Relaxed structures from a DFT study of O on C's site next to interstitial H in SiC (P63mc); 4H polytype

They can include metastable forms, forms that only their symmetry keeps from distorting, and reference structures, such as a clean host or a free molecule. Many lattices were held, and may come from another functional. Learned potentials proposed many of the starting structures, and made any amorphous part.

A supercell with the defect (47 C, 1 H, 1 O and 48 Si atoms, charge -1), relaxed in r2SCAN:
97
Lattice="9.2337 5.3311 0 -9.2337 5.3311 0 0 5.3311 10.0772" pbc="T T T"
Si 1.549 2.666 0.006
Si -6.145 5.321 0.016
Si -3.092 5.305 0.005
Si -0.003 5.326 0.007
Si 3.076 5.344 0.002
Si -4.614 7.994 0.005
Si -1.529 7.981 0.006
Si 1.559 7.983 0.032
Si 0.004 10.659 0.007
O 5.177 7.834 1.337
C 6.185 5.264 1.849
C -1.529 2.64 1.893
C 1.539 2.679 1.894
C -3.163 5.238 1.906
C -0.026 5.319 1.893
C -6.203 5.354 1.894
C 3.061 5.386 1.872
C -4.63 7.997 1.892
C -1.548 7.95 1.893
C 1.532 7.992 1.905
C -0.015 10.657 1.894
Si 0 1.78 2.52
Si -1.571 4.409 2.518
Si 1.541 4.472 2.507
Si 4.602 4.481 2.504
Si 6.126 7.019 2.48
Si -6.167 7.119 2.515
Si -3.113 7.057 2.512
Si 0.007 7.092 2.515
Si -1.54 9.738 2.504
Si 1.519 9.764 2.519
Si -4.802 4.331 2.625
Si 3.174 7.237 2.655
H 4.623 6.598 2.975
C -1.541 4.452 4.416
C 1.536 4.45 4.411
C -6.164 7.119 4.412
C -3.083 7.111 4.406
C -0.003 7.112 4.411
C 6.173 7.159 4.405
C -4.624 9.794 4.404
C -1.545 9.78 4.401
C 1.53 9.777 4.419
C 0.004 12.445 4.418
C 3.035 7.121 4.524
C 4.604 9.813 4.497
Si -3.077 5.343 5.043
Si -0.002 5.339 5.033
Si -7.696 8.008 5.035
Si -4.621 8.009 5.018
Si -1.539 8 5.014
Si 7.704 8.015 5.042
Si -3.083 10.697 5.007
Si -0.007 10.669 5.034
Si 3.066 5.341 5.055
Si 1.517 8.007 5.07
Si 4.606 8.017 5.066
Si 3.059 10.68 5.053
C 0.005 5.334 6.926
C -4.608 7.997 6.909
C -1.523 7.997 6.895
C -6.153 10.653 6.947
C -3.077 10.688 6.891
C -0.005 10.666 6.927
C 3.058 10.665 6.927
C 6.174 10.659 6.923
C -1.526 13.333 6.935
C 1.544 13.333 6.931
C 1.53 8.004 6.953
C 4.623 8 6.951
Si -3.046 8.909 7.485
Si 4.619 11.528 7.511
Si -1.533 6.227 7.551
Si 1.54 6.222 7.567
Si -6.148 8.882 7.562
Si -0.001 8.891 7.564
Si 3.076 8.89 7.568
Si 6.165 8.883 7.562
Si -4.616 11.553 7.562
Si -1.542 11.556 7.558
Si 1.531 11.558 7.565
Si 0.008 14.222 7.568
C -3.015 8.912 9.334
C -1.53 6.221 9.443
C 6.169 8.868 9.448
C 4.626 11.505 9.379
C 1.546 6.211 9.461
C -6.109 8.857 9.479
C 0.011 8.884 9.454
C 3.084 8.89 9.459
C -4.617 11.545 9.457
C -1.547 11.54 9.459
C 1.533 11.553 9.453
C 0.018 14.212 9.464
Si -4.501 7.954 9.856
Si -1.527 7.997 10.074
Si 6.171 10.641 10.053

A supercell with the defect (47 C, 1 H, 1 O and 48 Si atoms, charge -1), relaxed in HSE06:
97
Lattice="9.2337 5.3311 0 -9.2337 5.3311 0 0 5.3311 10.0772" pbc="T T T"
Si 1.549 2.666 0.006
Si -6.145 5.321 0.016
Si -3.093 5.305 0.006
Si -0.003 5.326 0.007
Si 3.076 5.345 0
Si -4.614 7.995 0.005
Si -1.529 7.981 0.006
Si 1.56 7.984 0.031
Si 0.004 10.659 0.007
O 5.173 7.823 1.337
C 6.186 5.264 1.849
C -1.53 2.64 1.892
C 1.539 2.68 1.894
C -3.166 5.235 1.907
C -0.026 5.32 1.893
C -6.203 5.354 1.895
C 3.061 5.391 1.872
C -1.548 7.949 1.894
C -4.63 8 1.893
C 1.535 7.992 1.905
C -0.014 10.657 1.894
Si 0 1.779 2.519
Si -1.572 4.409 2.518
Si 1.542 4.473 2.507
Si 4.601 4.485 2.504
Si 6.126 7.02 2.479
Si -6.167 7.12 2.515
Si -3.114 7.056 2.512
Si 0.008 7.093 2.515
Si -1.54 9.737 2.504
Si 1.519 9.764 2.519
Si -4.804 4.328 2.627
Si 3.179 7.238 2.654
H 4.624 6.582 2.992
C -1.54 4.453 4.416
C 1.536 4.451 4.411
C -6.164 7.12 4.412
C -3.083 7.112 4.407
C -0.002 7.112 4.411
C 6.173 7.161 4.403
C -4.624 9.795 4.404
C -1.545 9.78 4.401
C 1.53 9.778 4.419
C 0.004 12.445 4.418
C 3.036 7.122 4.523
C 4.603 9.814 4.498
Si -3.077 5.344 5.043
Si -0.001 5.34 5.033
Si -7.696 8.009 5.035
Si -4.621 8.01 5.018
Si -1.539 8 5.014
Si 7.705 8.015 5.041
Si -3.083 10.699 5.004
Si -0.007 10.669 5.033
Si 3.067 5.341 5.054
Si 1.517 8.007 5.07
Si 4.606 8.018 5.064
Si 3.058 10.68 5.052
C 0.005 5.334 6.927
C -4.608 7.997 6.909
C -1.523 7.997 6.895
C -6.153 10.654 6.947
C -3.077 10.688 6.89
C -0.005 10.667 6.927
C 3.057 10.665 6.927
C 6.175 10.659 6.922
C -1.526 13.333 6.935
C 1.544 13.334 6.931
C 1.53 8.004 6.953
C 4.623 8 6.95
Si -3.047 8.909 7.484
Si 4.619 11.527 7.51
Si -1.533 6.227 7.551
Si 1.54 6.222 7.567
Si -6.148 8.882 7.563
Si -0.001 8.892 7.564
Si 3.077 8.89 7.567
Si 6.165 8.883 7.561
Si -4.616 11.553 7.562
Si -1.542 11.556 7.558
Si 1.53 11.558 7.565
Si 0.008 14.223 7.568
C -3.015 8.912 9.335
C -1.53 6.221 9.443
C 6.17 8.868 9.448
C 4.626 11.504 9.376
C 1.546 6.211 9.461
C -6.109 8.857 9.479
C 0.01 8.884 9.454
C 3.083 8.89 9.458
C -4.617 11.546 9.457
C -1.547 11.54 9.46
C 1.532 11.553 9.453
C 0.018 14.212 9.464
Si -4.501 7.952 9.855
Si -1.528 7.997 10.074
Si 6.171 10.641 10.052

A supercell with the defect (47 C, 1 H, 1 O and 48 Si atoms, charge -1), relaxed in PBEsol:
97
Lattice="9.2337 5.3311 0 -9.2337 5.3311 0 0 5.3311 10.0772" pbc="T T T"
Si 1.549 2.666 0.006
Si -6.145 5.321 0.013
Si -3.09 5.307 0.008
Si -0.002 5.326 0.007
Si 3.075 5.343 0
Si -4.613 7.995 0.006
Si -1.528 7.982 0.006
Si 1.558 7.983 0.029
Si 0.005 10.66 0.007
O 5.128 7.855 1.368
C 6.189 5.267 1.846
C -1.538 2.641 1.892
C 1.538 2.678 1.894
C -3.165 5.24 1.909
C -6.195 5.347 1.891
C -0.027 5.318 1.893
C 3.057 5.391 1.871
C -1.549 7.948 1.894
C -4.63 8.004 1.894
C 1.537 7.988 1.903
C -0.012 10.656 1.895
Si -0.002 1.778 2.519
Si -1.571 4.412 2.519
Si 1.541 4.47 2.507
Si 4.602 4.491 2.506
Si 6.129 7.02 2.488
Si -6.164 7.117 2.513
Si -3.114 7.058 2.512
Si 0.008 7.091 2.514
Si -1.537 9.736 2.504
Si 1.525 9.761 2.518
Si -4.786 4.327 2.62
Si 3.168 7.224 2.648
H 4.628 6.538 3.012
C 1.536 4.45 4.41
C -1.54 4.454 4.415
C -6.164 7.12 4.409
C -3.082 7.113 4.406
C -0.002 7.113 4.409
C 6.173 7.162 4.404
C -4.624 9.795 4.405
C -1.544 9.781 4.4
C 1.532 9.777 4.416
C 0.003 12.445 4.417
C 3.034 7.118 4.521
C 4.607 9.814 4.494
Si -3.075 5.346 5.044
Si 0 5.341 5.032
Si -7.696 8.008 5.033
Si -4.621 8.009 5.018
Si -1.539 8.001 5.013
Si 7.706 8.017 5.043
Si -3.083 10.698 5.005
Si -0.006 10.669 5.033
Si 3.06 10.681 5.049
Si 3.066 5.339 5.055
Si 1.516 8.008 5.069
Si 4.604 8.018 5.06
C 0.006 5.335 6.925
C -4.608 7.997 6.91
C -1.522 7.997 6.895
C 4.623 8 6.948
C -6.152 10.653 6.947
C -3.077 10.689 6.89
C -0.005 10.666 6.926
C 3.058 10.664 6.926
C 6.176 10.659 6.924
C -1.525 13.334 6.936
C 1.543 13.334 6.929
C 1.531 8.005 6.952
Si -3.047 8.909 7.485
Si 4.619 11.528 7.509
Si -1.531 6.228 7.551
Si 1.541 6.223 7.566
Si -6.149 8.882 7.561
Si -0.001 8.892 7.565
Si 3.077 8.89 7.566
Si 6.165 8.883 7.561
Si -4.615 11.554 7.562
Si -1.542 11.556 7.559
Si 1.53 11.558 7.563
Si 0.008 14.224 7.568
C -3.016 8.912 9.34
C -1.528 6.222 9.443
C 6.17 8.868 9.448
C 4.626 11.505 9.382
C 1.547 6.212 9.46
C -6.114 8.858 9.475
C 0.01 8.884 9.455
C 3.084 8.89 9.458
C -4.615 11.546 9.457
C -1.547 11.54 9.46
C 1.532 11.553 9.451
C 0.018 14.213 9.464
Si -4.509 7.957 9.85
Si -1.528 7.997 10.075
Si 6.173 10.642 10.051

A supercell with the defect (47 C, 1 H, 1 O and 48 Si atoms, charge -1), relaxed in RPBE:
97
Lattice="9.2337 5.3311 0 -9.2337 5.3311 0 0 5.3311 10.0772" pbc="T T T"
Si 1.549 2.665 0.006
Si -6.145 5.321 0.012
Si -3.091 5.306 0.009
Si -0.002 5.326 0.007
Si 3.075 5.344 0.001
Si -4.614 7.995 0.006
Si -1.528 7.981 0.006
Si 1.558 7.983 0.029
Si 0.005 10.659 0.007
O 5.121 7.861 1.365
C 6.188 5.267 1.846
C -1.54 2.64 1.893
C 1.538 2.678 1.894
C -3.168 5.236 1.91
C -6.195 5.347 1.891
C -0.027 5.317 1.894
C 3.059 5.395 1.873
C -1.549 7.948 1.894
C -4.629 8.002 1.894
C 1.538 7.988 1.903
C -0.012 10.656 1.895
Si -0.002 1.779 2.519
Si -1.572 4.411 2.519
Si 1.543 4.472 2.507
Si 4.601 4.489 2.506
Si 6.124 7.02 2.491
Si -6.164 7.116 2.513
Si -3.114 7.056 2.512
Si 0.009 7.091 2.514
Si -1.538 9.736 2.504
Si 1.525 9.76 2.518
Si -4.796 4.316 2.624
Si 3.177 7.238 2.652
H 4.628 6.555 3.003
C 1.537 4.45 4.409
C -1.539 4.453 4.415
C -6.163 7.119 4.409
C -3.082 7.112 4.406
C -0.002 7.113 4.409
C 6.175 7.162 4.407
C -4.624 9.794 4.405
C -1.545 9.781 4.4
C 1.532 9.777 4.416
C 0.004 12.445 4.417
C 3.034 7.118 4.524
C 4.608 9.814 4.496
Si -3.074 5.345 5.043
Si 0 5.341 5.032
Si -7.696 8.008 5.033
Si -4.621 8.008 5.017
Si -1.539 8 5.012
Si 7.707 8.017 5.044
Si -3.082 10.698 5.005
Si -0.006 10.668 5.032
Si 3.06 10.68 5.05
Si 3.066 5.339 5.055
Si 1.517 8.007 5.07
Si 4.604 8.017 5.061
C 0.007 5.334 6.925
C -4.608 7.997 6.91
C -1.522 7.997 6.894
C 4.624 8 6.95
C -6.152 10.653 6.947
C -3.077 10.689 6.89
C -0.005 10.666 6.926
C 3.057 10.664 6.926
C 6.177 10.659 6.924
C -1.525 13.334 6.936
C 1.543 13.333 6.929
C 1.531 8.005 6.953
Si -3.047 8.909 7.484
Si 4.619 11.527 7.509
Si -1.531 6.228 7.551
Si 1.541 6.223 7.566
Si -6.15 8.882 7.56
Si -0.001 8.892 7.565
Si 3.077 8.89 7.567
Si 6.166 8.883 7.562
Si -4.615 11.554 7.562
Si -1.542 11.556 7.559
Si 1.531 11.558 7.563
Si 0.008 14.223 7.568
C -3.015 8.913 9.338
C -1.528 6.221 9.442
C 6.17 8.867 9.448
C 4.626 11.505 9.381
C 1.547 6.212 9.46
C -6.115 8.859 9.473
C 0.01 8.884 9.455
C 3.084 8.89 9.459
C -4.615 11.546 9.457
C -1.547 11.54 9.46
C 1.532 11.553 9.451
C 0.018 14.213 9.464
Si -4.51 7.958 9.843
Si -1.528 7.996 10.075
Si 6.173 10.642 10.051
